Relaxed crystal structures

Rh2ZnTe (Fm-3m), relaxed in r2SCAN+rVV10:
{"group": "Fm-3m", "cell": {"a": 6.268}, "sites": [["Zn", "4a", 0, 0, 0], ["Te", "4b", 0.5, 0.5, 0.5], ["Rh", "8c", 0.25, 0.25, 0.25]]}

Zn15PtTe16 (I-42m), relaxed in r2SCAN+rVV10:
{"group": "I-42m", "cell": {"a": 12.314, "c": 11.784}, "sites": [["Pt", "2a", 0, 0, 0], ["Zn", "2b", 0, 0, 0.5], ["Zn", "4c", 0, 0.5, 0], ["Zn", "8i", 0.2602, 0.2602, -0.0005], ["Zn", "16j", 0.2479, 0.001, 0.2391], ["Te", "8i", 0.1304, 0.1304, 0.1086], ["Te", "8i", 0.3797, 0.3797, 0.1333], ["Te", "16j", 0.371, 0.1218, 0.3736]]}

Zn15RhTe16 (I-43m), relaxed in r2SCAN+rVV10:
{"group": "I-43m", "cell": {"a": 12.156}, "sites": [["Zn", "6b", 0, 0.5, 0.5], ["Zn", "24g", 0.25, 0.25, 0.0004], ["Rh", "2a", 0, 0, 0], ["Te", "8c", 0.1246, 0.1246, 0.1246], ["Te", "24g", 0.1249, 0.1249, 0.6253]]}

Zn15RhTe16 (I-42m), relaxed in r2SCAN+rVV10:
{"group": "I-42m", "cell": {"a": 12.257, "c": 11.893}, "sites": [["Rh", "2a", 0, 0, 0], ["Zn", "2b", 0, 0, 0.5], ["Zn", "4c", 0, 0.5, 0], ["Zn", "8i", 0.2571, 0.2571, 0.0001], ["Zn", "16j", 0.2483, 0.001, 0.242], ["Te", "8i", 0.1274, 0.1274, 0.1121], ["Te", "8i", 0.3783, 0.3783, 0.131], ["Te", "16j", 0.372, 0.1228, 0.3741]]}

Zn35PtTe36 (Pmm2), relaxed in r2SCAN+rVV10:
{"group": "Pmm2", "cell": {"a": 12.924, "b": 8.597, "c": 18.186}, "sites": [["Pt", "1a", 0, 0, -0.002], ["Zn", "1b", 0, 0.5, -0.0016], ["Zn", "2e", 0.3365, 0, 0.001], ["Zn", "2f", 0.3338, 0.5, 0.0002], ["Zn", "1a", 0, 0, 0.3327], ["Zn", "1b", 0, 0.5, 0.3331], ["Zn", "2e", 0.3323, 0, 0.3329], ["Zn", "2f", 0.3323, 0.5, 0.3333], ["Zn", "1a", 0, 0, 0.6678], ["Zn", "1b", 0, 0.5, 0.6689], ["Zn", "2e", 0.3335, 0, 0.6664], ["Zn", "2f", 0.3331, 0.5, 0.6665], ["Zn", "4i", 0.1655, 0.2501, 0.1651], ["Zn", "2h", 0.5, 0.2506, 0.1675], ["Zn", "4i", 0.1661, 0.2501, 0.5004], ["Zn", "2h", 0.5, 0.2501, 0.4994], ["Zn", "4i", 0.1675, 0.2479, 0.8348], ["Zn", "2h", 0.5, 0.2505, 0.8329], ["Te", "2g", 0, 0.2495, 0.0806], ["Te", "4i", 0.334, 0.2503, 0.0838], ["Te", "2g", 0, 0.2499, 0.4165], ["Te", "4i", 0.3326, 0.2499, 0.4167], ["Te", "2g", 0, 0.2488, 0.7521], ["Te", "4i", 0.3332, 0.2498, 0.75], ["Te", "2e", 0.166, 0, 0.2488], ["Te", "2f", 0.166, 0.5, 0.2492], ["Te", "1c", 0.5, 0, 0.2506], ["Te", "1d", 0.5, 0.5, 0.2511], ["Te", "2e", 0.1662, 0, 0.5838], ["Te", "2f", 0.1657, 0.5, 0.5841], ["Te", "1c", 0.5, 0, 0.583], ["Te", "1d", 0.5, 0.5, 0.5832], ["Te", "2e", 0.17, 0, 0.9197], ["Te", "2f", 0.1675, 0.5, 0.9168], ["Te", "1c", 0.5, 0, 0.9159], ["Te", "1d", 0.5, 0.5, 0.9166]]}

HgZn34PtTe36 (Cm), relaxed in r2SCAN+rVV10:
{"group": "Cm", "cell": {"a": 14.985, "b": 25.768, "c": 12.905, "beta": 125.32}, "sites": [["Pt", "2a", 0.0014, 0, -0.0154], ["Hg", "2a", 0.0044, 0, 0.3288], ["Zn", "2a", 0.0013, 0, 0.6701], ["Zn", "2a", 0.5004, 0, 0.0004], ["Zn", "2a", 0.5012, 0, 0.3331], ["Zn", "2a", 0.4995, 0, 0.6658], ["Zn", "4b", 0.2554, 0.0847, 0.0005], ["Zn", "4b", 0.2519, 0.0839, 0.3301], ["Zn", "4b", 0.2523, 0.0842, 0.6681], ["Zn", "4b", 0.7451, 0.0843, -0.0032], ["Zn", "4b", 0.7493, 0.0839, 0.3353], ["Zn", "4b", 0.7503, 0.0829, 0.6684], ["Zn", "4b", -0.0014, 0.1641, -0.001], ["Zn", "4b", -0.0005, 0.1678, 0.3327], ["Zn", "4b", 0, 0.1665, 0.6665], ["Zn", "4b", 0.5019, 0.1686, 0.001], ["Zn", "4b", 0.5019, 0.167, 0.3344], ["Zn", "4b", 0.4981, 0.1669, 0.6637], ["Zn", "4b", 0.2495, 0.2492, -0.0009], ["Zn", "4b", 0.2499, 0.2493, 0.3327], ["Zn", "4b", 0.2501, 0.2499, 0.6668], ["Te", "2a", 0.1301, 0, 0.2345], ["Te", "2a", 0.1319, 0, 0.5951], ["Te", "2a", 0.1365, 0, 0.9195], ["Te", "2a", 0.626, 0, 0.2507], ["Te", "2a", 0.6244, 0, 0.583], ["Te", "2a", 0.6234, 0, 0.9159], ["Te", "4b", 0.3782, 0.0838, 0.25], ["Te", "4b", 0.3736, 0.0831, 0.5806], ["Te", "4b", 0.3795, 0.0848, 0.9178], ["Te", "4b", 0.868, 0.0874, 0.2458], ["Te", "4b", 0.8755, 0.083, 0.5856], ["Te", "4b", 0.872, 0.081, 0.9185], ["Te", "4b", 0.1242, 0.1661, 0.2492], ["Te", "4b", 0.1247, 0.1667, 0.5832], ["Te", "4b", 0.1244, 0.1658, 0.9167], ["Te", "4b", 0.6253, 0.1676, 0.2508], ["Te", "4b", 0.6255, 0.1666, 0.5843], ["Te", "4b", 0.6227, 0.1681, 0.9136], ["Te", "4b", 0.3744, 0.249, 0.2495], ["Te", "4b", 0.3742, 0.2503, 0.5826], ["Te", "4b", 0.375, 0.2514, 0.917]]}

Zn38PtGeTe40 (Pm), relaxed in r2SCAN+rVV10:
{"group": "Pm", "cell": {"a": 7.444, "b": 21.508, "c": 14.298, "beta": 99.97}, "sites": [["Pt", "1a", 0.0056, 0, -0.0042], ["Ge", "1a", 0.7764, 0, 0.2566], ["Zn", "1a", 0.4883, 0, 0.5079], ["Zn", "1a", 0.2488, 0, 0.7538], ["Zn", "2c", 0.2532, 0.0988, 0.2533], ["Zn", "2c", 0.0022, 0.1023, 0.5045], ["Zn", "2c", 0.7474, 0.102, 0.7517], ["Zn", "2c", 0.5074, 0.0991, -0.0088], ["Zn", "2c", -0.0043, 0.2006, -0.0029], ["Zn", "2c", 0.76, 0.1998, 0.2512], ["Zn", "2c", 0.4984, 0.2014, 0.5009], ["Zn", "2c", 0.2501, 0.2004, 0.752], ["Zn", "2c", 0.2523, 0.2997, 0.2493], ["Zn", "2c", 0.0003, 0.3005, 0.5009], ["Zn", "2c", 0.7492, 0.3006, 0.7503], ["Zn", "2c", 0.5004, 0.3, -0.0006], ["Zn", "2c", 0.0005, 0.4007, -0.0003], ["Zn", "2c", 0.7522, 0.3995, 0.2499], ["Zn", "2c", 0.4997, 0.4002, 0.5], ["Zn", "2c", 0.2497, 0.4001, 0.7503], ["Zn", "1b", 0.2518, 0.5, 0.2499], ["Zn", "1b", -0.0001, 0.5, 0.5002], ["Zn", "1b", 0.7494, 0.5, 0.7498], ["Zn", "1b", 0.5007, 0.5, 0], ["Te", "1a", 0.0805, 0, 0.1753], ["Te", "1a", 0.8095, 0, 0.451], ["Te", "1a", 0.5632, 0, 0.6926], ["Te", "1a", 0.3153, 0, 0.9393], ["Te", "2c", 0.3122, 0.1004, 0.4397], ["Te", "2c", 0.0622, 0.1003, 0.6901], ["Te", "2c", 0.8203, 0.1008, 0.9356], ["Te", "2c", 0.5689, 0.0985, 0.1857], ["Te", "2c", 0.0691, 0.1988, 0.186], ["Te", "2c", 0.8116, 0.2003, 0.4379], ["Te", "2c", 0.56, 0.2013, 0.6868], ["Te", "2c", 0.313, 0.2001, 0.939], ["Te", "2c", 0.3111, 0.3005, 0.4364], ["Te", "2c", 0.0619, 0.3001, 0.6878], ["Te", "2c", 0.8125, 0.3016, 0.9372], ["Te", "2c", 0.5662, 0.2987, 0.1873], ["Te", "2c", 0.0649, 0.3998, 0.187], ["Te", "2c", 0.8122, 0.4, 0.4372], ["Te", "2c", 0.5615, 0.4003, 0.687], ["Te", "2c", 0.3131, 0.4002, 0.9376], ["Te", "1b", 0.3121, 0.5, 0.437], ["Te", "1b", 0.0621, 0.5, 0.6873], ["Te", "1b", 0.8124, 0.5, 0.9369], ["Te", "1b", 0.5649, 0.5, 0.1874]]}

HgZn38PtTe40 (Pm), relaxed in r2SCAN+rVV10:
{"group": "Pm", "cell": {"a": 7.47, "b": 21.525, "c": 14.253, "beta": 99.99}, "sites": [["Pt", "1a", 0.0091, 0, -0.0115], ["Hg", "1a", 0.7623, 0, 0.247], ["Zn", "1a", 0.4987, 0, 0.5015], ["Zn", "1a", 0.2521, 0, 0.7527], ["Zn", "2c", 0.2513, 0.1014, 0.2484], ["Zn", "2c", 0.0033, 0.1007, 0.5031], ["Zn", "2c", 0.7507, 0.1001, 0.7517], ["Zn", "2c", 0.5026, 0.1025, -0.0018], ["Zn", "2c", -0.0016, 0.2006, -0.0002], ["Zn", "2c", 0.7522, 0.2029, 0.2509], ["Zn", "2c", 0.4999, 0.1997, 0.4994], ["Zn", "2c", 0.2503, 0.2008, 0.7498], ["Zn", "2c", 0.2504, 0.3006, 0.2501], ["Zn", "2c", -0.0001, 0.3002, 0.4999], ["Zn", "2c", 0.7492, 0.3, 0.7494], ["Zn", "2c", 0.4991, 0.3005, 0], ["Zn", "2c", -0.0008, 0.4002, -0.0002], ["Zn", "2c", 0.7504, 0.4009, 0.2501], ["Zn", "2c", 0.5, 0.4, 0.4998], ["Zn", "2c", 0.2496, 0.4001, 0.7498], ["Zn", "1b", 0.2498, 0.5, 0.2499], ["Zn", "1b", 0.0002, 0.5, 0.5], ["Zn", "1b", 0.7496, 0.5, 0.7497], ["Zn", "1b", 0.4992, 0.5, -0.0003], ["Te", "1a", 0.0855, 0, 0.1755], ["Te", "1a", 0.8173, 0, 0.4469], ["Te", "1a", 0.5634, 0, 0.6892], ["Te", "1a", 0.3287, 0, 0.9399], ["Te", "2c", 0.3117, 0.0996, 0.4365], ["Te", "2c", 0.0647, 0.1002, 0.6905], ["Te", "2c", 0.8153, 0.1, 0.9392], ["Te", "2c", 0.5592, 0.1062, 0.1846], ["Te", "2c", 0.062, 0.201, 0.1874], ["Te", "2c", 0.8135, 0.2, 0.4384], ["Te", "2c", 0.5623, 0.1999, 0.6874], ["Te", "2c", 0.3102, 0.2011, 0.9369], ["Te", "2c", 0.3126, 0.2999, 0.4377], ["Te", "2c", 0.0618, 0.3004, 0.6873], ["Te", "2c", 0.8109, 0.3005, 0.9371], ["Te", "2c", 0.562, 0.3017, 0.1876], ["Te", "2c", 0.062, 0.4003, 0.1875], ["Te", "2c", 0.8125, 0.4002, 0.4376], ["Te", "2c", 0.5619, 0.4001, 0.6874], ["Te", "2c", 0.3113, 0.4002, 0.9374], ["Te", "1b", 0.3123, 0.5, 0.4375], ["Te", "1b", 0.0621, 0.5, 0.6876], ["Te", "1b", 0.8114, 0.5, 0.9374], ["Te", "1b", 0.5616, 0.5, 0.1873]]}

CuZn37PtInTe40 (Pm), relaxed in r2SCAN+rVV10:
{"group": "Pm", "cell": {"a": 7.438, "b": 21.6, "c": 14.244, "beta": 100.09}, "sites": [["Pt", "1a", -0.01, 0, -0.0075], ["Cu", "1a", 0.7526, 0, 0.2435], ["In", "1a", 0.5088, 0, 0.5004], ["Zn", "1a", 0.2458, 0, 0.7555], ["Zn", "2c", 0.2478, 0.0982, 0.2377], ["Zn", "2c", -0.0018, 0.1009, 0.5019], ["Zn", "2c", 0.758, 0.1033, 0.7565], ["Zn", "2c", 0.5012, 0.1004, 0.0024], ["Zn", "2c", 0.0005, 0.2045, 0.0007], ["Zn", "2c", 0.7452, 0.1987, 0.2468], ["Zn", "2c", 0.5043, 0.2023, 0.5004], ["Zn", "2c", 0.2511, 0.2009, 0.7514], ["Zn", "2c", 0.2505, 0.3002, 0.2494], ["Zn", "2c", 0.0003, 0.3002, 0.4999], ["Zn", "2c", 0.7499, 0.3007, 0.7496], ["Zn", "2c", 0.4991, 0.3004, -0.0001], ["Zn", "2c", 0.0003, 0.4011, 0.0001], ["Zn", "2c", 0.75, 0.4001, 0.2494], ["Zn", "2c", 0.5008, 0.4006, 0.4997], ["Zn", "2c", 0.2498, 0.4002, 0.75], ["Zn", "1b", 0.2502, 0.5, 0.2495], ["Zn", "1b", 0.0003, 0.5, 0.4997], ["Zn", "1b", 0.75, 0.5, 0.7498], ["Zn", "1b", 0.4996, 0.5, -0.0001], ["Te", "1a", 0.0534, 0, 0.1808], ["Te", "1a", 0.8322, 0, 0.427], ["Te", "1a", 0.5707, 0, 0.7006], ["Te", "1a", 0.3132, 0, 0.9418], ["Te", "2c", 0.3057, 0.1047, 0.4312], ["Te", "2c", 0.0654, 0.1002, 0.6889], ["Te", "2c", 0.8197, 0.104, 0.9427], ["Te", "2c", 0.569, 0.0977, 0.1883], ["Te", "2c", 0.0625, 0.2009, 0.1878], ["Te", "2c", 0.8138, 0.2003, 0.4363], ["Te", "2c", 0.5633, 0.2003, 0.6878], ["Te", "2c", 0.3135, 0.2004, 0.9382], ["Te", "2c", 0.3133, 0.3008, 0.4375], ["Te", "2c", 0.0631, 0.3002, 0.6875], ["Te", "2c", 0.8112, 0.3026, 0.9369], ["Te", "2c", 0.5633, 0.3003, 0.1875], ["Te", "2c", 0.0634, 0.4002, 0.1876], ["Te", "2c", 0.8135, 0.4001, 0.4373], ["Te", "2c", 0.5625, 0.4003, 0.6872], ["Te", "2c", 0.3124, 0.4003, 0.9375], ["Te", "1b", 0.313, 0.5, 0.4372], ["Te", "1b", 0.0627, 0.5, 0.6873], ["Te", "1b", 0.812, 0.5, 0.9373], ["Te", "1b", 0.5633, 0.5, 0.1875]]}

HgZn37MnPtTe40 (Pm), relaxed in r2SCAN+rVV10:
{"group": "Pm", "cell": {"a": 7.46, "b": 21.591, "c": 14.265, "beta": 100.02}, "sites": [["Pt", "1a", 0.0001, 0, -0.0102], ["Hg", "1a", 0.757, 0, 0.2472], ["Mn", "1a", 0.4992, 0, 0.5032], ["Zn", "1a", 0.2517, 0, 0.7528], ["Zn", "2c", 0.2472, 0.102, 0.2469], ["Zn", "2c", 0.0042, 0.1021, 0.5029], ["Zn", "2c", 0.7547, 0.1012, 0.7543], ["Zn", "2c", 0.501, 0.1016, -0.0025], ["Zn", "2c", -0.0012, 0.2034, -0.0002], ["Zn", "2c", 0.7507, 0.2031, 0.2505], ["Zn", "2c", 0.4999, 0.2012, 0.4997], ["Zn", "2c", 0.2513, 0.2011, 0.7501], ["Zn", "2c", 0.2502, 0.301, 0.2505], ["Zn", "2c", -0.0004, 0.3005, 0.4999], ["Zn", "2c", 0.7492, 0.3003, 0.749], ["Zn", "2c", 0.4992, 0.3008, 0], ["Zn", "2c", -0.0003, 0.4009, 0], ["Zn", "2c", 0.7502, 0.401, 0.2501], ["Zn", "2c", 0.5001, 0.4006, 0.4999], ["Zn", "2c", 0.2496, 0.4002, 0.7497], ["Zn", "1b", 0.2497, 0.5, 0.2499], ["Zn", "1b", 0, 0.5, 0.5001], ["Zn", "1b", 0.7497, 0.5, 0.7497], ["Zn", "1b", 0.4992, 0.5, -0.0002], ["Te", "1a", 0.0826, 0, 0.1763], ["Te", "1a", 0.8253, 0, 0.4471], ["Te", "1a", 0.5689, 0, 0.6953], ["Te", "1a", 0.3207, 0, 0.9399], ["Te", "2c", 0.3104, 0.1022, 0.4351], ["Te", "2c", 0.0663, 0.1005, 0.6904], ["Te", "2c", 0.8198, 0.1024, 0.9414], ["Te", "2c", 0.5574, 0.1064, 0.1842], ["Te", "2c", 0.061, 0.202, 0.1871], ["Te", "2c", 0.8128, 0.2006, 0.4381], ["Te", "2c", 0.5636, 0.2, 0.6876], ["Te", "2c", 0.3114, 0.2014, 0.9371], ["Te", "2c", 0.3125, 0.3009, 0.4379], ["Te", "2c", 0.0625, 0.3004, 0.6874], ["Te", "2c", 0.8105, 0.3021, 0.9366], ["Te", "2c", 0.5617, 0.302, 0.1876], ["Te", "2c", 0.062, 0.4005, 0.1875], ["Te", "2c", 0.8125, 0.4004, 0.4376], ["Te", "2c", 0.5622, 0.4003, 0.6873], ["Te", "2c", 0.3115, 0.4004, 0.9373], ["Te", "1b", 0.3121, 0.5, 0.4374], ["Te", "1b", 0.0624, 0.5, 0.6876], ["Te", "1b", 0.8113, 0.5, 0.9373], ["Te", "1b", 0.5616, 0.5, 0.1873]]}

HgZn38PtTe40 (Pm), relaxed in r2SCAN+rVV10:
{"group": "Pm", "cell": {"a": 7.47, "b": 17.221, "c": 18.234, "beta": 105.78}, "sites": [["Pt", "1a", 0.0066, 0, -0.0091], ["Hg", "1a", 0.8115, 0, 0.1976], ["Zn", "1a", 0.5987, 0, 0.401], ["Zn", "1a", 0.4012, 0, 0.6015], ["Zn", "1a", 0.2024, 0, 0.8014], ["Zn", "2c", 0.3011, 0.1266, 0.1986], ["Zn", "2c", 0.1037, 0.126, 0.402], ["Zn", "2c", 0.9009, 0.1249, 0.6009], ["Zn", "2c", 0.7018, 0.1252, 0.8016], ["Zn", "2c", 0.5016, 0.1279, -0.0018], ["Zn", "2c", -0.0015, 0.2507, -0.0001], ["Zn", "2c", 0.8024, 0.2533, 0.2006], ["Zn", "2c", 0.5999, 0.2495, 0.3997], ["Zn", "2c", 0.4022, 0.2504, 0.601], ["Zn", "2c", 0.1987, 0.2504, 0.7991], ["Zn", "2c", 0.3008, 0.3754, 0.2003], ["Zn", "2c", 0.1008, 0.375, 0.4004], ["Zn", "2c", 0.8996, 0.375, 0.5994], ["Zn", "2c", 0.6999, 0.3753, 0.8001], ["Zn", "2c", 0.4983, 0.3752, -0.0003], ["Zn", "1b", -0.0005, 0.5, 0.0004], ["Zn", "1b", 0.8008, 0.5, 0.2003], ["Zn", "1b", 0.6004, 0.5, 0.3999], ["Zn", "1b", 0.4003, 0.5, 0.6], ["Zn", "1b", 0.1989, 0.5, 0.7995], ["Te", "1a", 0.1205, 0, 0.1404], ["Te", "1a", 0.9066, 0, 0.3574], ["Te", "1a", 0.7, 0, 0.5511], ["Te", "1a", 0.5026, 0, 0.7515], ["Te", "1a", 0.3158, 0, 0.9513], ["Te", "2c", 0.3991, 0.1245, 0.3491], ["Te", "2c", 0.2026, 0.1255, 0.552], ["Te", "2c", 0.0008, 0.1246, 0.751], ["Te", "2c", 0.8035, 0.1251, 0.9515], ["Te", "2c", 0.5958, 0.1325, 0.1473], ["Te", "2c", 0.0996, 0.2511, 0.15], ["Te", "2c", 0.9011, 0.25, 0.3506], ["Te", "2c", 0.7004, 0.2496, 0.55], ["Te", "2c", 0.5011, 0.2501, 0.7509], ["Te", "2c", 0.2966, 0.251, 0.9489], ["Te", "2c", 0.4006, 0.3749, 0.3504], ["Te", "2c", 0.2009, 0.375, 0.5505], ["Te", "2c", -0.0013, 0.3752, 0.7495], ["Te", "2c", 0.7985, 0.3756, 0.9501], ["Te", "2c", 0.5992, 0.3765, 0.1499], ["Te", "1b", 0.1001, 0.5, 0.1504], ["Te", "1b", 0.9009, 0.5, 0.3504], ["Te", "1b", 0.6999, 0.5, 0.5499], ["Te", "1b", 0.4995, 0.5, 0.7501], ["Te", "1b", 0.2981, 0.5, 0.9497]]}

Zn21NiIn2Te24 (Pm), relaxed in r2SCAN:
{"group": "Pm", "cell": {"a": 7.516, "b": 17.343, "c": 10.647, "beta": 90.15}, "sites": [["Ni", "1a", 0.0073, 0, 0.002], ["In", "1a", 0.6803, 0, 0.3297], ["In", "1a", 0.3325, 0, 0.6816], ["Zn", "2c", 0.1609, 0.1251, 0.3308], ["Zn", "2c", 0.8352, 0.1326, 0.6836], ["Zn", "2c", 0.5132, 0.1251, -0.0109], ["Zn", "2c", -0.0055, 0.2477, -0.0037], ["Zn", "2c", 0.6709, 0.2534, 0.3349], ["Zn", "2c", 0.3365, 0.2546, 0.6706], ["Zn", "2c", 0.1669, 0.3754, 0.3333], ["Zn", "2c", 0.8331, 0.3764, 0.6684], ["Zn", "2c", 0.5, 0.375, -0.0012], ["Zn", "1b", -0.0006, 0.5, -0.0004], ["Zn", "1b", 0.6672, 0.5, 0.3333], ["Zn", "1b", 0.3336, 0.5, 0.6678], ["Te", "1a", 0.0221, 0, 0.2305], ["Te", "1a", 0.6898, 0, 0.596], ["Te", "1a", 0.3201, 0, 0.9408], ["Te", "2c", 0.1614, 0.1317, 0.5814], ["Te", "2c", 0.8485, 0.118, 0.9256], ["Te", "2c", 0.4949, 0.1317, 0.2449], ["Te", "2c", 0, 0.2511, 0.2483], ["Te", "2c", 0.6662, 0.2518, 0.5839], ["Te", "2c", 0.3326, 0.2503, 0.9176], ["Te", "2c", 0.1651, 0.3762, 0.5828], ["Te", "2c", 0.8329, 0.3752, 0.9168], ["Te", "2c", 0.4993, 0.3759, 0.2492], ["Te", "1b", -0.0004, 0.5, 0.2495], ["Te", "1b", 0.6654, 0.5, 0.5828], ["Te", "1b", 0.3324, 0.5, 0.9168]]}

HgZn36Mn2PtTe40 (Pm), relaxed in r2SCAN+rVV10:
{"group": "Pm", "cell": {"a": 7.472, "b": 21.596, "c": 14.278, "beta": 100.08}, "sites": [["Pt", "1a", 0.0035, 0, -0.0117], ["Hg", "1a", 0.7608, 0, 0.2479], ["Zn", "1a", 0.4981, 0, 0.5024], ["Zn", "1a", 0.2527, 0, 0.7524], ["Zn", "2c", 0.2494, 0.1009, 0.2466], ["Zn", "2c", 0.0034, 0.1001, 0.503], ["Zn", "2c", 0.7535, 0.0999, 0.7535], ["Zn", "2c", 0.5019, 0.1017, -0.0023], ["Zn", "2c", -0.0017, 0.2022, -0.0002], ["Zn", "2c", 0.753, 0.203, 0.2496], ["Mn", "2c", 0.4999, 0.1999, 0.4997], ["Zn", "2c", 0.2498, 0.2009, 0.7513], ["Zn", "2c", 0.2495, 0.3013, 0.249], ["Zn", "2c", -0.0001, 0.3012, 0.4999], ["Zn", "2c", 0.7507, 0.3007, 0.7506], ["Zn", "2c", 0.4991, 0.3007, 0.0001], ["Zn", "2c", -0.0004, 0.401, -0.0002], ["Zn", "2c", 0.7502, 0.401, 0.2501], ["Zn", "2c", 0.4999, 0.4011, 0.5], ["Zn", "2c", 0.2496, 0.4002, 0.7498], ["Zn", "1b", 0.2501, 0.5, 0.25], ["Zn", "1b", -0.0004, 0.5, 0.5002], ["Zn", "1b", 0.7492, 0.5, 0.7494], ["Zn", "1b", 0.4992, 0.5, -0.0003], ["Te", "1a", 0.0826, 0, 0.1744], ["Te", "1a", 0.8154, 0, 0.4474], ["Te", "1a", 0.5651, 0, 0.6901], ["Te", "1a", 0.3244, 0, 0.9395], ["Te", "2c", 0.3085, 0.0977, 0.4346], ["Te", "2c", 0.0657, 0.1003, 0.6904], ["Te", "2c", 0.8184, 0.1013, 0.9405], ["Te", "2c", 0.5592, 0.1062, 0.1843], ["Te", "2c", 0.0632, 0.2014, 0.187], ["Te", "2c", 0.8207, 0.2002, 0.437], ["Te", "2c", 0.5646, 0.2, 0.6918], ["Te", "2c", 0.3108, 0.2012, 0.9379], ["Te", "2c", 0.31, 0.3026, 0.4364], ["Te", "2c", 0.0623, 0.3004, 0.6874], ["Te", "2c", 0.8113, 0.3017, 0.9379], ["Te", "2c", 0.5624, 0.3019, 0.1877], ["Te", "2c", 0.0614, 0.4008, 0.1871], ["Te", "2c", 0.8114, 0.4006, 0.4376], ["Te", "2c", 0.562, 0.4001, 0.6874], ["Te", "2c", 0.3114, 0.4004, 0.9374], ["Te", "1b", 0.3112, 0.5, 0.4375], ["Te", "1b", 0.0622, 0.5, 0.6877], ["Te", "1b", 0.8108, 0.5, 0.9369], ["Te", "1b", 0.5614, 0.5, 0.1872]]}

CdZn36Mn2PtTe40 (P1), relaxed in r2SCAN:
{"group": "P1", "cell": {"a": 7.52, "b": 14.356, "c": 21.694, "alpha": 89.94, "beta": 89.63, "gamma": 80.01}, "sites": [["Cd", "1a", 0, 0, 0], ["Zn", "1a", 0, 0.4946, 0.0992], ["Zn", "1a", 0.0005, 0.9979, 0.2039], ["Zn", "1a", 0.232, 0.2472, 0.7987], ["Zn", "1a", 0.2403, 0.2476, 0.5992], ["Zn", "1a", 0.2414, 0.7473, 0.6992], ["Zn", "1a", 0.2434, 0.747, 0.5006], ["Zn", "1a", 0.2459, 0.2475, 0.4005], ["Zn", "1a", 0.2457, 0.7432, 0.9006], ["Zn", "1a", 0.2463, 0.7474, 0.3019], ["Zn", "1a", 0.2477, 0.7457, 0.1006], ["Zn", "1a", 0.2525, 0.2477, 0.2003], ["Zn", "1a", 0.4892, 0.496, 0.7994], ["Zn", "1a", 0.4901, 0.9985, 0.6992], ["Zn", "1a", 0.4906, 0.9999, 0.8995], ["Zn", "1a", 0.4918, 0.4974, 0.6002], ["Zn", "1a", 0.4938, 0.9973, 0.5006], ["Zn", "1a", 0.4949, 0.4946, 0.0008], ["Zn", "1a", 0.4949, 0.4975, 0.4006], ["Zn", "1a", 0.4961, 0.9983, 0.302], ["Zn", "1a", 0.497, 0.0009, 0.1016], ["Zn", "1a", 0.4966, 0.4962, 0.2012], ["Zn", "1a", 0.728, 0.249, 0.8986], ["Zn", "1a", 0.7371, 0.247, 0.6999], ["Zn", "1a", 0.7418, 0.7453, 0.0005], ["Zn", "1a", 0.7422, 0.7473, 0.5992], ["Zn", "1a", 0.7429, 0.2476, 0.5005], ["Zn", "1a", 0.745, 0.7472, 0.4015], ["Zn", "1a", 0.7491, 0.2473, 0.3015], ["Zn", "1a", 0.7593, 0.2489, 0.1026], ["Zn", "1a", 0.9912, 0.4953, 0.8999], ["Zn", "1a", 0.9912, 0.4965, 0.6994], ["Zn", "1a", 0.9924, 0.9972, 0.5996], ["Zn", "1a", 0.993, 0.4977, 0.5001], ["Zn", "1a", 0.9937, 0.9972, 0.7975], ["Zn", "1a", 0.9954, 0.9972, 0.4017], ["Zn", "1a", 0.9976, 0.4963, 0.3007], ["Mn", "1a", 0.7413, 0.748, 0.8], ["Mn", "1a", 0.7467, 0.7472, 0.2003], ["Pt", "1a", 0.2487, 0.258, 0.9934], ["Te", "1a", 0.0412, 0.3085, 0.8984], ["Te", "1a", 0.0491, 0.3093, 0.6986], ["Te", "1a", 0.0537, 0.8097, 0.6], ["Te", "1a", 0.0547, 0.3103, 0.4998], ["Te", "1a", 0.0563, 0.8097, 0.4013], ["Te", "1a", 0.0586, 0.8009, 0.0008], ["Te", "1a", 0.0618, 0.3091, 0.3004], ["Te", "1a", 0.0627, 0.8099, 0.8007], ["Te", "1a", 0.0666, 0.8107, 0.2014], ["Te", "1a", 0.0752, 0.3071, 0.0987], ["Te", "1a", 0.3034, 0.0604, 0.5998], ["Te", "1a", 0.3031, 0.0601, 0.7996], ["Te", "1a", 0.3028, 0.5598, 0.7], ["Te", "1a", 0.3062, 0.5557, 0.9007], ["Te", "1a", 0.3058, 0.5596, 0.5004], ["Te", "1a", 0.3066, 0.0603, 0.4014], ["Te", "1a", 0.3086, 0.5599, 0.3009], ["Te", "1a", 0.3107, 0.0604, 0.2023], ["Te", "1a", 0.3107, 0.5584, 0.1013], ["Te", "1a", 0.3255, 0.071, 0.0015], ["Te", "1a", 0.5435, 0.3095, 0.799], ["Te", "1a", 0.5509, 0.8113, 0.6978], ["Te", "1a", 0.5508, 0.8118, 0.9029], ["Te", "1a", 0.5524, 0.3098, 0.6], ["Te", "1a", 0.5539, 0.8128, 0.0987], ["Te", "1a", 0.5549, 0.8098, 0.5004], ["Te", "1a", 0.5563, 0.8109, 0.3031], ["Te", "1a", 0.5579, 0.31, 0.4008], ["Te", "1a", 0.5646, 0.3097, 0.2018], ["Te", "1a", 0.5666, 0.3072, 0.0044], ["Te", "1a", 0.7993, 0.0626, 0.8947], ["Te", "1a", 0.8033, 0.0594, 0.699], ["Te", "1a", 0.8034, 0.5561, 0.7999], ["Te", "1a", 0.8041, 0.5598, 0.6], ["Te", "1a", 0.8051, 0.0601, 0.5007], ["Te", "1a", 0.8069, 0.0627, 0.1074], ["Te", "1a", 0.8067, 0.5577, 0.0006], ["Te", "1a", 0.8074, 0.5597, 0.4002], ["Te", "1a", 0.8089, 0.0598, 0.3028], ["Te", "1a", 0.8122, 0.5548, 0.2]]}
